Relaxed crystal structures

La2ZrO5 (C2/c), no spin, relaxed in r2SCAN:
{"group": "C2/c", "cell": {"a": 11.776, "b": 5.634, "c": 7.904, "beta": 110.48}, "sites": [["Zr", "4a", 0, 0, 0], ["La", "8f", 0.1712, 0.5268, 0.3323], ["O", "4e", 0, 0.8604, 0.25], ["O", "8f", 0.1486, 0.2416, 0.1038], ["O", "8f", 0.1368, 0.7524, 0.0338]]}

Lu4Zr3O12 (P-1), relaxed in r2SCAN:
{"group": "P-1", "cell": {"a": 6.292, "b": 6.35, "c": 12.623, "alpha": 99.37, "beta": 99.32, "gamma": 99.41}, "sites": [["Lu", "2i", 0.1103, 0.1357, 0.403], ["Lu", "2i", 0.1888, 0.3908, 0.6817], ["Lu", "2i", 0.2001, 0.389, 0.1814], ["Lu", "2i", 0.3588, 0.6901, 0.9466], ["Zr", "2i", 0.1087, 0.1436, 0.9059], ["Zr", "2i", 0.3545, 0.6779, 0.4462], ["Zr", "2i", 0.4931, 0.9944, 0.7481], ["O", "2i", 0.0717, 0.4175, 0.8415], ["O", "2i", 0.0695, 0.8297, 0.9624], ["O", "2i", 0.0868, 0.8198, 0.4624], ["O", "2i", 0.0883, 0.4303, 0.3417], ["O", "2i", 0.1789, 0.058, 0.7141], ["O", "2i", 0.1817, 0.0413, 0.2044], ["O", "2i", 0.3154, 0.4108, 0.0318], ["O", "2i", 0.3257, 0.425, 0.5353], ["O", "2i", 0.4245, 0.6806, 0.7787], ["O", "2i", 0.4214, 0.6909, 0.2897], ["O", "2i", 0.4281, 0.0808, 0.9076], ["O", "2i", 0.4613, 0.1023, 0.4114]]}
